Relaxed crystal structures

Mo4Si (I4/mmm), relaxed in r2SCAN:
{"group": "I4/mmm", "cell": {"a": 3.662, "c": 22.942}, "sites": [["Mo", "2a", 0, 0, 0], ["Mo", "2b", 0, 0, 0.5], ["Mo", "4e", 0, 0, 0.204], ["Mo", "8g", 0, 0.5, 0.1029], ["Si", "4e", 0, 0, 0.3123]]}

Mo4Si (P-4m2), relaxed in r2SCAN:
{"group": "P-4m2", "cell": {"a": 4.917, "c": 24.563}, "sites": [["Mo", "1a", 0, 0, 0], ["Mo", "1d", 0, 0, 0.5], ["Mo", "2e", 0, 0, 0.1017], ["Mo", "2e", 0, 0, 0.2017], ["Mo", "2e", 0, 0, 0.3015], ["Mo", "2e", 0, 0, 0.4008], ["Mo", "2g", 0, 0.5, 0.9501], ["Si", "2g", 0, 0.5, 0.1526], ["Si", "2g", 0, 0.5, 0.3516], ["Si", "2g", 0, 0.5, 0.5496], ["Si", "2g", 0, 0.5, 0.7477], ["Mo", "4k", 0.2495, 0.5, 0.0533], ["Mo", "4k", 0.2488, 0.5, 0.2528], ["Mo", "4k", 0.2498, 0.5, 0.4505], ["Mo", "4k", 0.2497, 0.5, 0.6484], ["Mo", "4k", 0.2515, 0.5, 0.8459]]}

Mo4Si (R-3c), relaxed in r2SCAN:
{"group": "R-3c", "cell": {"a": 6.949, "c": 42.634}, "sites": [["Mo", "6b", 0, 0, 0], ["Si", "12c", 0, 0, 0.0999], ["Si", "12c", 0, 0, 0.2004], ["Mo", "18e", 0.2509, 0, 0.25], ["Mo", "36f", 0.0008, 0.2519, 0.0506], ["Mo", "36f", -0.0047, 0.7508, 0.1497]]}

Mo4Si (R-3m), relaxed in r2SCAN:
{"group": "R-3m", "cell": {"a": 4.368, "c": 13.481}, "sites": [["Si", "3a", 0, 0, 0], ["Mo", "6c", 0, 0, 0.2041], ["Mo", "6c", 0, 0, 0.4022]]}

Mo4Si (Pnnm), relaxed in r2SCAN:
{"group": "Pnnm", "cell": {"a": 9.525, "b": 9.494, "c": 4.963}, "sites": [["Si", "2a", 0, 0, 0], ["Mo", "4g", 0.3925, 0.3992, 0], ["Mo", "4g", 0.4669, 0.1292, 0], ["Mo", "4g", 0.1303, 0.4676, 0], ["Si", "4g", 0.7365, 0.0629, 0], ["Mo", "4g", 0.0728, 0.7446, 0], ["Mo", "8h", 0.1781, 0.1832, 0.248]]}

Mo13Si2 (Pnnm), no spin, relaxed in r2SCAN:
{"group": "Pnnm", "cell": {"a": 9.62, "b": 9.518, "c": 4.999}, "sites": [["Mo", "2a", 0, 0, 0], ["Mo", "4g", 0.3867, 0.4021, 0], ["Mo", "4g", 0.4673, 0.1312, 0], ["Mo", "4g", 0.1292, 0.4706, 0], ["Si", "4g", 0.7346, 0.0579, 0], ["Mo", "4g", 0.0711, 0.7477, 0], ["Mo", "8h", 0.1815, 0.188, 0.2501]]}

Mo4Si (P-4m2), relaxed in r2SCAN:
{"group": "P-4m2", "cell": {"a": 4.916, "c": 49.135}, "sites": [["Mo", "1a", 0, 0, 0], ["Mo", "1d", 0, 0, 0.5], ["Mo", "2e", 0, 0, 0.0513], ["Mo", "2e", 0, 0, 0.1027], ["Mo", "2e", 0, 0, 0.1527], ["Mo", "2e", 0, 0, 0.2027], ["Mo", "2e", 0, 0, 0.2523], ["Mo", "2e", 0, 0, 0.3019], ["Mo", "2e", 0, 0, 0.3514], ["Mo", "2e", 0, 0, 0.401], ["Mo", "2e", 0, 0, 0.4504], ["Mo", "2g", 0, 0.5, 0.9743], ["Mo", "2g", 0, 0.5, 0.0768], ["Si", "2g", 0, 0.5, 0.178], ["Si", "2g", 0, 0.5, 0.2772], ["Si", "2g", 0, 0.5, 0.3762], ["Si", "2g", 0, 0.5, 0.4752], ["Si", "2g", 0, 0.5, 0.5743], ["Si", "2g", 0, 0.5, 0.6733], ["Si", "2g", 0, 0.5, 0.7723], ["Si", "2g", 0, 0.5, 0.8718], ["Mo", "4k", 0.2508, 0.5, 0.0261], ["Mo", "4k", 0.2517, 0.5, 0.129], ["Mo", "4k", 0.2496, 0.5, 0.2277], ["Mo", "4k", 0.2501, 0.5, 0.3267], ["Mo", "4k", 0.2498, 0.5, 0.4257], ["Mo", "4k", 0.2497, 0.5, 0.5247], ["Mo", "4k", 0.25, 0.5, 0.6238], ["Mo", "4k", 0.2498, 0.5, 0.7228], ["Mo", "4k", 0.2488, 0.5, 0.8216], ["Mo", "4k", 0.2485, 0.5, 0.9214]]}

Mo4Si (Pccm), relaxed in r2SCAN:
{"group": "Pccm", "cell": {"a": 6.933, "b": 34.833, "c": 4.914}, "sites": [["Mo", "4q", 0.2516, 0.0517, 0], ["Si", "4q", 0.75, 0.1539, 0], ["Si", "4q", 0.2494, 0.253, 0], ["Si", "4q", 0.7499, 0.3518, 0], ["Si", "4q", 0.25, 0.4507, 0], ["Mo", "4q", 0.8771, 0.0261, 0], ["Mo", "4q", 0.6316, 0.0786, 0], ["Mo", "4q", 0.381, 0.1294, 0], ["Mo", "4q", 0.1263, 0.1788, 0], ["Mo", "4q", 0.8754, 0.2282, 0], ["Mo", "4q", 0.6257, 0.2778, 0], ["Mo", "4q", 0.3752, 0.3271, 0], ["Mo", "4q", 0.1248, 0.3766, 0], ["Mo", "4q", 0.8753, 0.4258, 0], ["Mo", "4q", 0.6246, 0.4753, 0], ["Mo", "2f", 0.5, 0, 0.25], ["Mo", "4k", 0, 0.1051, 0.25], ["Mo", "4l", 0.5, 0.204, 0.25], ["Mo", "4k", 0, 0.3024, 0.25], ["Mo", "4l", 0.5, 0.4013, 0.25], ["Mo", "2g", 0, 0.5, 0.25]]}

Mo4Si (Cmmm), relaxed in r2SCAN:
{"group": "Cmmm", "cell": {"a": 4.835, "b": 96.61, "c": 4.802}, "sites": [["Si", "2d", 0, 0, 0.5], ["Si", "4j", 0, 0.051, 0.5], ["Si", "4j", 0, 0.1019, 0.5], ["Si", "4j", 0, 0.1523, 0.5], ["Si", "4i", 0, 0.4745, 0], ["Si", "4i", 0, 0.4236, 0], ["Si", "4i", 0, 0.3727, 0], ["Si", "4i", 0, 0.3187, 0], ["Mo", "4l", 0, 0.5, 0.2502], ["Mo", "8n", 0, 0.449, 0.2502], ["Mo", "8n", 0, 0.3981, 0.2499], ["Mo", "8n", 0, 0.3474, 0.2472], ["Mo", "8q", 0.25, 0.0255, 0.5], ["Mo", "8q", 0.2497, 0.0764, 0.5], ["Mo", "8q", 0.2505, 0.1273, 0.5], ["Mo", "8q", 0.2453, 0.1765, 0.5], ["Mo", "4i", 0, 0.0128, 0], ["Mo", "4i", 0, 0.0382, 0], ["Mo", "4i", 0, 0.0638, 0], ["Mo", "4i", 0, 0.0892, 0], ["Mo", "4i", 0, 0.1148, 0], ["Mo", "4i", 0, 0.1405, 0], ["Mo", "4i", 0, 0.1668, 0], ["Mo", "4i", 0, 0.1947, 0], ["Mo", "4i", 0, 0.2263, 0], ["Mo", "4i", 0, 0.2576, 0], ["Mo", "4i", 0, 0.2884, 0], ["Mo", "4j", 0, 0.211, 0.5], ["Mo", "4j", 0, 0.242, 0.5], ["Mo", "4j", 0, 0.2724, 0.5], ["Mo", "4j", 0, 0.3008, 0.5]]}

Mo4Si (P213), relaxed in r2SCAN:
{"group": "P2_13", "cell": {"a": 6.713}, "sites": [["Si", "4a", 0.6971, 0.6971, 0.6971], ["Mo", "4a", 0.0608, 0.0608, 0.0608], ["Mo", "12b", 0.1207, 0.1937, 0.4468]]}

Mo (P4132), no spin, relaxed in r2SCAN:
{"group": "P4_132", "cell": {"a": 6.853}, "sites": [["Mo", "8c", 0.0542, 0.0542, 0.0542], ["Mo", "12d", 0.125, 0.1964, 0.4464]]}

Mo4Si (R32), relaxed in r2SCAN:
{"group": "R32", "cell": {"a": 6.938, "c": 85.408}, "sites": [["Mo", "6c", 0, 0, 0.0258], ["Mo", "6c", 0, 0, 0.3244], ["Si", "6c", 0, 0, 0.0761], ["Si", "6c", 0, 0, 0.1256], ["Si", "6c", 0, 0, 0.1749], ["Si", "6c", 0, 0, 0.2242], ["Si", "6c", 0, 0, 0.2736], ["Si", "6c", 0, 0, 0.3762], ["Si", "6c", 0, 0, 0.4258], ["Si", "6c", 0, 0, 0.4753], ["Mo", "9d", 0.7483, 0, 0], ["Mo", "9e", 0.75, 0, 0.5], ["Mo", "18f", 0.2539, 0.0036, 0.0516], ["Mo", "18f", 0.7506, 0.0006, 0.1009], ["Mo", "18f", 0.2499, 0, 0.1502], ["Mo", "18f", 0.7499, -0.0001, 0.1996], ["Mo", "18f", 0.249, -0.0006, 0.2489], ["Mo", "18f", 0.7463, -0.0077, 0.2984], ["Mo", "18f", 0.2486, 0.0041, 0.3508], ["Mo", "18f", 0.7511, 0.0019, 0.4012], ["Mo", "18f", 0.2501, 0.0004, 0.4506]]}

Mo26Si (Im-3m), no spin, relaxed in r2SCAN:
{"group": "Im-3m", "cell": {"a": 9.425}, "sites": [["Si", "2a", 0, 0, 0], ["Mo", "16f", 0.1674, 0.1674, 0.1674], ["Mo", "12e", 0.3308, 0, 0], ["Mo", "24h", 0, 0.3334, 0.3334]]}
